Relaxed structures from a DFT study of an O vacancy near the interface of SiO2 on Si(001)

They can include metastable forms and reference structures, such as a clean host or a free molecule. Learned potentials proposed many of the starting structures, and made any amorphous part.

A reaction's end (H7O85Si166, charge +1), relaxed in r2SCAN:
258
Lattice="12.1738 0 0 0 12.1738 0 -0.3008 0.1299 29.8115" pbc="T T T"
O 0.972 8.322 0.002
O 5.974 6.078 0.091
Si 9.366 11.245 0.114
O 3.813 1.387 0.208
Si 2.466 8.947 0.405
Si 2.263 0.92 0.538
O 10.42 10.082 0.486
Si 4.485 5.556 0.624
Si 11.735 7.673 0.636
Si 7.119 10.568 0.626
Si 5.294 1.919 0.687
Si 11.911 3.911 0.729
Si 7.463 6.627 0.658
Si 9.562 3.285 0.885
O 9.883 0.303 1.013
Si 2.324 10.981 1.682
Si 3.521 7.338 1.824
Si 6.115 0.081 1.921
Si 1.117 2.435 1.945
Si 7.205 8.592 1.931
Si 10.911 9.427 1.93
Si 8.416 4.972 2.024
Si 12.106 5.866 1.989
Si 4.825 3.739 2.056
Si 9.663 1.397 2.214
Si 4.174 11.563 3.146
Si 5.326 8.012 3.24
Si 0.515 10.42 3.168
Si 2.922 3.145 3.308
Si 1.767 6.644 3.263
Si 9.039 9.095 3.334
Si 7.804 0.693 3.431
Si 11.582 1.788 3.447
Si 6.643 4.291 3.401
Si 10.246 5.558 3.386
Si 1.124 8.554 4.548
Si 3.544 1.226 4.56
Si 5.992 6.183 4.642
Si 4.749 9.807 4.63
Si 10.874 3.683 4.694
Si 2.366 4.919 4.723
Si 8.438 10.966 4.671
Si 12.12 12.116 4.725
Si 7.202 2.488 4.783
Si 9.649 7.346 4.764
Si 1.776 0.618 6.018
Si 5.328 1.843 6.019
Si 0.519 4.312 6.048
Si 4.2 5.535 6.04
Si 11.518 7.978 6.024
Si 2.926 9.164 5.979
Si 6.588 10.376 6.014
Si 9.06 3.078 6.078
Si 7.796 6.741 6.064
Si 10.253 11.566 6.052
Si 9.655 1.238 7.406
Si 1.138 2.462 7.372
Si 4.773 3.683 7.384
Si 8.423 4.906 7.416
Si 12.095 6.141 7.394
Si 3.562 7.359 7.383
Si 7.198 8.568 7.414
Si 10.873 9.766 7.423
Si 2.352 10.977 7.385
Si 5.976 12.204 7.382
Si 7.803 0.651 8.745
Si 11.485 1.867 8.745
Si 2.953 3.087 8.745
Si 6.595 4.276 8.763
Si 10.262 5.528 8.753
Si 1.746 6.731 8.754
Si 5.381 7.947 8.773
Si 9.034 9.16 8.778
Si 0.523 10.409 8.764
Si 4.162 11.589 8.756
Si -0.082 0.071 10.127
Si 3.556 1.263 10.11
Si 7.204 2.467 10.137
Si 10.884 3.698 10.112
Si 2.361 4.902 10.121
Si 5.98 6.097 10.134
Si 9.623 7.315 10.135
Si 1.117 8.56 10.093
Si 4.776 9.779 10.12
Si 8.424 11.014 10.111
Si 2.938 9.154 11.446
Si 1.735 0.692 11.497
Si 5.364 1.867 11.496
Si 9.048 3.1 11.471
Si 0.554 4.273 11.483
Si 4.164 5.498 11.522
Si 7.804 6.689 11.513
Si 11.467 7.938 11.45
Si 6.596 10.415 11.47
Si 10.249 11.652 11.467
Si -0.05 6.11 12.798
Si 3.543 7.357 12.841
Si 7.166 8.561 12.79
Si 10.82 9.78 12.759
Si 2.337 10.99 12.765
Si 5.996 0.059 12.858
Si 9.674 1.317 12.856
Si 1.162 2.497 12.94
Si 4.751 3.665 12.909
Si 8.416 4.856 12.911
Si 8.973 9.221 14.109
Si 0.485 10.375 14.064
Si 7.838 0.747 14.199
Si 10.341 5.484 14.159
Si 1.739 6.705 14.212
Si 5.36 7.998 14.185
Si 4.128 11.582 14.151
Si 11.479 1.915 14.28
Si 6.559 4.235 14.296
Si 2.977 3.069 14.383
Si 9.656 7.361 15.365
Si 5.959 6.176 15.507
Si 1.131 8.586 15.47
Si 8.381 11.057 15.486
Si -0.119 12.14 15.471
Si 4.768 9.811 15.571
Si 3.574 1.124 15.658
Si 10.911 3.758 15.696
Si 2.409 4.995 15.714
Si 7.136 2.404 15.763
Si 11.296 8.407 16.626
Si 7.917 6.6 16.68
Si 1.768 0.122 16.833
Si 6.433 10.95 16.803
Si 10.304 11.328 16.798
Si 8.859 3.571 16.91
Si 2.838 9.387 16.855
Si 5.53 1.067 17.019
Si 4.293 5.599 17.045
Si 0.582 4.478 17.109
O 8.271 5.085 17.186
O 10.78 9.801 17.299
O 2.288 10.833 17.378
H 4.746 4.357 17.74
O 7.867 7.672 17.912
H 10.086 12.124 18.031
O 1.238 0.833 18.199
O 11.545 7.622 18.214
O 3.05 8.426 18.182
O 6.876 10.193 18.206
O 1.069 3.432 18.29
O 9.201 3.084 18.442
Si 11.849 5.972 18.718
Si 4.149 7.318 18.675
Si 7.029 8.706 18.829
H 11.241 8.214 18.925
O 10.356 5.449 19.004
O 5.542 8.095 18.973
Si 1.597 2.125 19.086
Si 4.617 1.347 19.223
O 3.208 2.196 19.261
Si 9.649 4.11 19.619
O 4.335 12.017 19.805
O 0.488 6.226 20.075
O 5.636 2.134 20.206
O 3.721 6.73 20.151
O 7.857 8.83 20.205
O 0.809 1.971 20.489
O 10.786 3.398 20.479
O 8.401 4.629 20.462
H 2.155 10.986 20.595
O 6.071 5.714 20.792
H 2.454 7.88 21.045
O 10.601 0.863 21.144
O 8.021 1.49 21.08
O 8.713 11.156 21.141
Si 3.484 11.376 21.059
Si 11.549 2.184 21.204
Si 4.713 6.348 21.405
Si 6.564 2.026 21.527
Si 7.26 4.92 21.547
Si 8.137 9.7 21.545
Si 0.559 6.882 21.575
O 1.684 8.032 21.605
Si 9.116 0.451 21.665
O 4.246 10.086 21.669
O 11.325 7.597 21.926
O 6.722 3.514 22.143
O 3.368 0.333 22.211
O 5.073 7.688 22.215
O 3.999 5.228 22.316
O 6.75 9.791 22.35
O 9.25 9.016 22.468
O 5.885 1.051 22.637
O 0.814 5.654 22.586
Si 5.251 9.248 22.607
O 11.778 2.65 22.731
O 7.764 5.847 22.773
Si 4.359 1.117 23.215
O 3.925 2.667 23.155
O 9.935 4.529 23.174
Si 10.442 8.192 23.15
O 9.03 0.554 23.276
Si 3.883 4.211 23.576
Si 8.959 5.635 23.849
Si 10.992 3.511 23.856
O 9.796 7 24.038
Si 1.091 5.304 24.141
O 11.349 9.094 24.147
O 4.978 9.421 24.198
O 2.448 4.461 24.263
O 11.315 0.238 24.432
Si 9.868 0.934 24.6
O 4.27 0.441 24.687
O -0.109 4.368 24.707
O 5.049 4.504 24.663
O 10.118 2.521 24.777
O 1.72 11.985 24.939
O 1.192 6.675 24.97
O 4.8 7.04 25.13
O 8.41 5.123 25.266
Si 5.436 8.491 25.455
O 7.065 8.474 25.582
Si 0.239 12.139 25.576
Si 11.199 9.343 25.759
Si 3.101 12.264 25.757
O 9.097 0.433 25.9
Si 4.95 5.604 25.852
O 9.6 9.396 25.991
O -0.231 10.716 26.233
Si 1.136 7.36 26.436
O 2.27 8.512 26.493
O 0.325 1.287 26.551
O 11.87 8.102 26.574
Si 8.101 9.248 26.572
O 2.918 1.381 26.726
Si 7.758 5.062 26.74
O 6.287 5.731 26.737
O 3.318 10.991 26.722
O 3.681 5.218 26.752
O 7.486 10.734 26.781
O 4.827 8.96 26.883
O 7.465 3.535 27.165
Si 8.293 12.079 27.177
Si 3.33 9.467 27.254
Si 1.56 1.907 27.45
O 1.382 6.182 27.539
O 1.748 3.529 27.606
O 7.28 1.018 27.744
Si 2.475 4.988 27.794
O 8.735 5.854 27.765
O 8.223 8.464 27.977
Si 7.288 2.5 28.389
O 9.331 11.71 28.359
Si 8.751 7.148 28.778
O 3.02 9.375 28.842
O 1.27 1.195 28.878
H -0.158 4.288 29.134
O 5.893 2.596 29.224
H 6.037 10.479 29.191
O 8.559 2.79 29.339
O 3.151 5.165 29.259
O 10.276 7.41 29.324

A reaction's end (H7O85Si166, charge +1), relaxed in HSE06:
258
Lattice="12.1738 0 0 0 12.1738 0 -0.3008 0.1299 29.8115" pbc="T T T"
O 0.97 8.328 0.034
O 5.981 6.084 0.127
Si 9.37 11.26 0.136
O 3.819 1.378 0.252
Si 2.463 8.955 0.421
O 10.429 10.109 0.517
Si 2.268 0.922 0.566
Si 4.492 5.561 0.644
Si 5.3 1.915 0.716
Si 7.468 6.629 0.688
Si 11.73 7.683 0.658
Si 7.128 10.572 0.654
Si 11.909 3.912 0.767
Si 9.563 3.295 0.924
O 9.869 0.325 1.028
Si 2.325 10.982 1.705
Si 3.522 7.343 1.836
Si 6.117 0.078 1.949
Si 10.913 9.436 1.95
Si 1.118 2.435 1.972
Si 12.103 5.875 2.009
Si 7.208 8.596 1.954
Si 4.826 3.741 2.074
Si 8.417 4.979 2.057
Si 9.659 1.403 2.24
Si 0.519 10.419 3.187
Si 4.175 11.561 3.164
Si 2.924 3.147 3.325
Si 1.769 6.646 3.275
Si 5.325 8.014 3.253
Si 6.642 4.291 3.421
Si 10.248 5.563 3.407
Si 9.041 9.096 3.352
Si 7.804 0.692 3.455
Si 11.582 1.784 3.465
Si 3.544 1.225 4.57
Si 1.126 8.552 4.559
Si 4.749 9.806 4.644
Si 10.874 3.682 4.703
Si 2.365 4.921 4.733
Si 5.99 6.185 4.651
Si 8.439 10.964 4.686
Si 12.12 12.112 4.739
Si 7.2 2.489 4.799
Si 9.65 7.348 4.78
Si 1.777 0.616 6.024
Si 5.325 1.839 6.027
Si 4.2 5.535 6.047
Si 11.521 7.978 6.032
Si 2.927 9.161 5.986
Si 6.589 10.372 6.023
Si 9.06 3.078 6.085
Si 0.518 4.311 6.052
Si 7.795 6.741 6.07
Si 10.254 11.562 6.061
Si 9.656 1.236 7.406
Si 1.136 2.46 7.371
Si 4.77 3.682 7.385
Si 8.421 4.906 7.418
Si 12.094 6.139 7.395
Si 3.561 7.356 7.386
Si 7.197 8.564 7.418
Si 10.872 9.762 7.428
Si 2.35 10.973 7.386
Si 5.975 12.2 7.384
Si 7.806 0.646 8.739
Si 11.484 1.864 8.742
Si 2.95 3.085 8.739
Si 10.261 5.527 8.749
Si 1.744 6.729 8.749
Si 6.592 4.274 8.759
Si 5.38 7.943 8.772
Si 9.033 9.153 8.777
Si 0.522 10.404 8.762
Si 4.161 11.581 8.752
Si -0.086 0.065 10.118
Si 3.552 1.257 10.093
Si 7.211 2.463 10.122
Si 10.883 3.696 10.102
Si 2.359 4.901 10.109
Si 5.977 6.093 10.13
Si 9.622 7.308 10.132
Si 1.112 8.554 10.088
Si 4.772 9.771 10.114
Si 8.421 11.007 10.101
Si 11.464 7.935 11.445
Si 2.934 9.145 11.437
Si 1.734 0.678 11.478
Si 5.369 1.854 11.463
Si 9.048 3.103 11.459
Si 0.553 4.274 11.466
Si 4.157 5.497 11.511
Si 7.801 6.683 11.505
Si 6.594 10.405 11.456
Si 10.246 11.639 11.454
Si 2.326 10.978 12.75
Si 9.664 1.308 12.826
Si -0.052 6.104 12.788
Si 3.529 7.35 12.837
Si 7.165 8.555 12.775
Si 10.814 9.773 12.752
Si 5.987 12.226 12.831
Si 1.165 2.492 12.902
Si 4.77 3.652 12.863
Si 8.418 4.856 12.906
Si 8.967 9.211 14.096
Si 0.485 10.353 14.052
Si 4.125 11.563 14.121
Si 7.822 0.744 14.166
Si 11.485 1.892 14.228
Si 10.333 5.518 14.155
Si 1.717 6.716 14.214
Si 5.355 7.99 14.161
Si 3.008 3.028 14.319
Si 6.553 4.228 14.274
Si 9.675 7.394 15.39
Si 8.369 11.062 15.443
Si -0.122 12.134 15.436
Si 5.956 6.169 15.479
Si 1.071 8.58 15.494
Si 4.758 9.797 15.542
Si 3.574 1.1 15.627
Si 10.851 3.722 15.631
Si 2.482 4.96 15.629
Si 7.109 2.388 15.732
Si 7.917 6.594 16.648
Si 1.765 0.096 16.801
Si 11.268 8.423 16.763
Si 2.824 9.363 16.817
Si 6.43 10.933 16.763
Si 10.28 11.369 16.751
Si 8.818 3.549 16.89
Si 0.662 4.21 16.887
Si 5.517 1.04 16.998
Si 4.307 5.581 17.029
O 8.259 5.069 17.14
O 10.742 9.873 17.262
O 2.302 10.819 17.337
H 4.761 4.333 17.708
H 0.441 5.639 17.702
O 7.845 7.638 17.898
H 10.05 12.22 17.946
O 3.055 8.399 18.138
O 1.247 0.8 18.176
O 1.044 3.377 18.22
O 11.501 7.671 18.209
O 6.878 10.169 18.156
O 9.15 3.064 18.42
Si 4.151 7.31 18.656
Si 11.71 6.245 18.847
Si 7.028 8.693 18.802
O 10.415 5.34 18.864
O 5.537 8.091 18.943
Si 1.594 2.087 19.062
Si 4.605 1.325 19.211
O 3.2 2.189 19.234
Si 9.646 4.084 19.578
O 4.299 12.011 19.809
O 3.734 6.723 20.133
O 5.638 2.098 20.186
O 0.418 6.231 20.151
O 7.835 8.832 20.185
O 8.445 4.698 20.426
O 0.79 1.974 20.453
O 10.75 3.363 20.458
H 2.134 10.991 20.643
O 6.096 5.738 20.788
H 2.444 7.883 21.035
O 10.602 0.845 21.148
O 8.019 1.455 21.083
O 8.723 11.137 21.147
Si 3.47 11.383 21.084
Si 11.536 2.171 21.189
Si 4.727 6.354 21.392
Si 6.568 2.014 21.508
Si 7.29 4.934 21.518
Si 8.131 9.685 21.529
Si 0.556 6.922 21.634
O 1.695 8.05 21.614
Si 9.121 0.427 21.672
O 4.239 10.104 21.7
O 11.333 7.613 22.014
O 6.756 3.515 22.071
O 3.374 0.355 22.222
O 5.058 7.696 22.206
O 4.026 5.227 22.301
O 6.744 9.786 22.331
O 9.223 8.994 22.468
O 5.883 1.081 22.646
O 0.842 5.682 22.616
Si 5.251 9.249 22.611
O 11.775 2.659 22.704
O 7.782 5.822 22.773
Si 4.36 1.139 23.227
O 3.928 2.686 23.169
O 9.966 4.555 23.199
Si 10.41 8.208 23.195
O 9.047 0.538 23.282
Si 3.9 4.232 23.575
Si 11.01 3.51 23.849
Si 8.96 5.634 23.868
O 9.757 7.016 24.076
Si 1.107 5.309 24.161
O 11.299 9.122 24.192
O 4.998 9.415 24.204
O 2.477 4.496 24.271
O 11.32 0.246 24.466
Si 9.87 0.935 24.608
O 4.261 0.462 24.698
O -0.073 4.338 24.701
O 5.064 4.529 24.66
O 10.124 2.522 24.757
O 1.177 6.67 25.005
O 1.717 11.998 24.966
O 4.807 7.053 25.164
O 8.409 5.111 25.279
Si 5.441 8.505 25.477
O 7.064 8.498 25.625
Si 0.241 12.147 25.61
Si 11.191 9.356 25.806
Si 3.1 12.278 25.773
O 9.093 0.449 25.911
Si 4.957 5.609 25.864
O 9.601 9.403 26.069
O -0.231 10.727 26.266
Si 1.14 7.367 26.462
O 2.272 8.518 26.511
O 0.332 1.29 26.588
O 11.88 8.115 26.601
Si 8.094 9.264 26.622
O 2.921 1.389 26.748
O 6.294 5.73 26.745
O 3.313 11.003 26.733
Si 7.763 5.069 26.756
O 3.694 5.205 26.762
O 7.492 10.754 26.817
O 4.819 8.983 26.895
O 7.471 3.552 27.203
Si 8.304 12.098 27.198
Si 3.323 9.482 27.269
Si 1.569 1.915 27.477
O 1.757 3.537 27.631
O 1.404 6.189 27.559
O 7.298 1.04 27.767
Si 2.492 4.992 27.809
O 8.734 5.879 27.771
O 8.199 8.476 28.025
Si 7.296 2.515 28.422
O 9.336 11.727 28.383
Si 8.747 7.156 28.802
O 1.285 1.209 28.906
O 3.008 9.391 28.855
H -0.159 4.274 29.171
H 6.04 10.484 29.224
O 5.901 2.587 29.257
O 3.172 5.173 29.27
O 10.269 7.421 29.349
O 8.558 2.817 29.375

A reaction's end (H7O85Si166, charge +1), relaxed in HSE06:
258
Lattice="12.1738 0 0 0 12.1738 0 -0.3008 0.1299 29.8115" pbc="T T T"
O 0.97 8.328 0.035
O 5.98 6.09 0.122
Si 9.373 11.259 0.141
O 3.819 1.377 0.253
Si 2.463 8.952 0.422
O 10.431 10.108 0.524
Si 2.268 0.92 0.571
Si 4.489 5.564 0.636
Si 5.3 1.913 0.717
Si 7.466 6.636 0.686
Si 11.731 7.683 0.661
Si 7.129 10.575 0.657
Si 11.909 3.916 0.767
Si 9.563 3.297 0.925
O 9.872 0.327 1.029
Si 2.326 10.981 1.707
Si 3.522 7.343 1.837
Si 6.118 0.079 1.952
Si 1.118 2.438 1.971
Si 12.104 5.876 2.013
Si 7.207 8.6 1.956
Si 10.915 9.435 1.956
Si 4.825 3.745 2.068
Si 8.417 4.984 2.055
Si 9.66 1.406 2.241
Si 0.52 10.422 3.191
Si 4.175 11.563 3.167
Si 2.925 3.152 3.323
Si 1.769 6.65 3.277
Si 5.324 8.018 3.255
Si 6.64 4.297 3.418
Si 10.247 5.567 3.409
Si 9.04 9.1 3.356
Si 7.805 0.696 3.457
Si 11.583 1.789 3.466
Si 3.545 1.231 4.569
Si 1.128 8.556 4.563
Si 4.749 9.809 4.647
Si 10.875 3.687 4.705
Si 2.368 4.926 4.734
Si 5.991 6.189 4.653
Si 8.439 10.969 4.69
Si 12.12 12.118 4.742
Si 7.2 2.495 4.798
Si 9.65 7.353 4.784
Si 1.777 0.624 6.025
Si 5.326 1.847 6.027
Si 4.201 5.542 6.049
Si 11.521 7.985 6.036
Si 2.927 9.167 5.991
Si 6.588 10.379 6.026
Si 9.06 3.085 6.085
Si 0.52 4.318 6.053
Si 7.795 6.747 6.074
Si 10.254 11.57 6.065
Si 5.974 0.034 7.385
Si 9.654 1.245 7.41
Si 1.14 2.469 7.372
Si 4.772 3.689 7.387
Si 8.424 4.912 7.421
Si 12.096 6.146 7.398
Si 3.562 7.363 7.391
Si 7.197 8.572 7.421
Si 10.874 9.771 7.432
Si 2.35 10.982 7.389
Si 7.801 0.657 8.744
Si 11.486 1.876 8.74
Si 2.953 3.094 8.743
Si 6.594 4.281 8.762
Si 10.264 5.534 8.751
Si 1.745 6.736 8.755
Si 5.381 7.952 8.777
Si 9.034 9.164 8.779
Si 0.524 10.415 8.768
Si 4.159 11.594 8.755
Si -0.081 0.083 10.118
Si 3.555 1.268 10.101
Si 7.204 2.473 10.132
Si 10.886 3.704 10.106
Si 2.357 4.907 10.116
Si 5.978 6.1 10.131
Si 9.627 7.319 10.13
Si 1.117 8.563 10.092
Si 4.771 9.785 10.116
Si 8.423 11.021 10.105
Si 11.467 7.943 11.447
Si 2.938 9.156 11.443
Si 1.736 0.698 11.485
Si 5.362 1.871 11.484
Si 9.05 3.106 11.458
Si 0.552 4.278 11.478
Si 4.158 5.505 11.513
Si 7.805 6.693 11.5
Si 6.591 10.426 11.457
Si 10.25 11.663 11.45
Si 10.829 9.798 12.736
Si 2.333 10.997 12.748
Si 5.998 0.07 12.85
Si 9.676 1.324 12.841
Si -0.05 6.113 12.793
Si 3.536 7.356 12.839
Si 7.167 8.57 12.762
Si 1.162 2.499 12.927
Si 4.734 3.666 12.888
Si 8.424 4.863 12.894
Si 0.494 10.376 14.049
Si 8.971 9.252 14.06
Si 4.127 11.585 14.126
Si 7.843 0.763 14.189
Si 10.334 5.503 14.153
Si 1.727 6.719 14.214
Si 5.369 7.998 14.159
Si 11.483 1.902 14.262
Si 6.551 4.238 14.252
Si 2.971 3.071 14.374
Si 9.679 7.425 15.315
Si 5.944 6.156 15.474
Si 1.089 8.593 15.464
Si 4.764 9.809 15.533
Si 8.392 11.069 15.462
Si -0.118 12.131 15.461
Si 3.569 1.12 15.637
Si 7.102 2.428 15.735
Si 10.92 3.748 15.668
Si 2.386 4.992 15.703
Si 7.917 6.659 16.58
Si 11.296 8.368 16.716
Si 1.776 0.096 16.817
Si 8.854 3.576 16.849
Si 2.835 9.363 16.808
Si 6.433 10.949 16.753
Si 10.312 11.305 16.787
Si 5.521 1.054 16.997
Si 4.286 5.58 17.018
Si 0.577 4.429 17.125
O 8.446 5.185 17.189
O 10.771 9.8 17.285
O 2.32 10.815 17.336
H 4.748 4.337 17.701
O 7.857 7.681 17.852
H 10.081 12.133 17.998
O 11.535 7.473 18.07
O 3.078 8.4 18.128
O 1.269 0.772 18.208
O 1.097 3.354 18.249
H 9.562 5.621 18.212
O 6.858 10.191 18.159
O 9.109 3.071 18.406
Si 11.858 6.017 18.636
Si 4.169 7.304 18.639
Si 7.033 8.712 18.785
O 10.236 5.405 18.934
O 5.56 8.074 18.944
Si 1.62 2.074 19.074
Si 4.627 1.307 19.22
O 3.226 2.163 19.266
Si 9.58 3.978 19.646
O 4.337 11.99 19.82
O 0.311 6.072 20.098
O 3.74 6.712 20.115
O 5.665 2.083 20.19
O 7.858 8.843 20.159
O 10.816 3.36 20.395
O 0.82 1.939 20.476
O 8.4 4.573 20.507
H 2.146 10.979 20.612
O 6.088 5.709 20.797
H 2.377 7.785 20.89
O 10.596 0.86 21.146
O 8.036 1.497 21.119
O 8.698 11.158 21.145
Si 3.477 11.362 21.075
Si 11.568 2.157 21.186
Si 4.712 6.338 21.384
O 1.598 7.999 21.414
Si 6.556 1.996 21.534
Si 0.486 6.848 21.529
Si 8.132 9.689 21.513
Si 7.236 4.893 21.578
Si 9.12 0.435 21.685
O 4.231 10.077 21.696
O 11.285 7.552 21.968
O 6.685 3.489 22.142
O 3.367 0.324 22.224
O 5.05 7.671 22.207
O 4.01 5.204 22.283
O 6.74 9.759 22.31
O 9.233 9.009 22.447
O 5.877 1.032 22.645
O 0.841 5.673 22.574
Si 5.248 9.227 22.603
O 11.767 2.677 22.691
O 7.747 5.803 22.803
Si 4.353 1.108 23.227
O 3.93 2.659 23.164
O 9.945 4.551 23.184
Si 10.407 8.189 23.159
O 9.055 0.529 23.294
Si 3.89 4.209 23.559
Si 11.002 3.523 23.841
Si 8.95 5.629 23.875
Si 1.107 5.315 24.121
O 9.735 7.019 24.057
O 2.46 4.471 24.241
O 11.311 9.094 24.152
O 5.003 9.401 24.196
O 11.333 0.254 24.456
Si 9.883 0.937 24.614
O 5.053 4.519 24.642
O 4.265 0.444 24.703
O -0.086 4.367 24.68
O 10.13 2.527 24.753
O 1.206 6.672 24.968
O 1.725 11.988 24.962
O 4.806 7.042 25.16
O 8.428 5.101 25.293
Si 5.442 8.493 25.473
O 7.066 8.487 25.619
Si 0.247 12.135 25.602
Si 11.197 9.335 25.766
Si 3.103 12.266 25.778
O 9.116 0.454 25.923
Si 4.954 5.595 25.851
O 9.606 9.386 26.031
O -0.23 10.706 26.233
Si 1.149 7.354 26.433
O 2.275 8.509 26.505
O 0.336 1.27 26.589
O 11.884 8.094 26.564
Si 8.106 9.257 26.604
O 3.694 5.183 26.748
O 6.292 5.714 26.73
O 3.312 10.992 26.739
O 2.924 1.378 26.75
Si 7.764 5.059 26.763
O 7.51 10.75 26.799
O 4.822 8.974 26.89
O 7.473 3.541 27.205
Si 8.316 12.092 27.199
Si 3.325 9.469 27.269
Si 1.57 1.902 27.48
O 1.402 6.173 27.528
O 1.758 3.524 27.631
O 7.305 1.03 27.767
Si 2.491 4.981 27.798
O 8.726 5.872 27.782
O 8.217 8.475 28.009
Si 7.298 2.505 28.424
O 9.342 11.717 28.386
Si 8.748 7.158 28.802
O 1.285 1.199 28.909
O 3.009 9.378 28.854
H -0.165 4.286 29.17
H 6.046 10.489 29.224
O 5.902 2.577 29.255
O 3.17 5.182 29.257
O 8.558 2.813 29.378
O 10.27 7.42 29.351
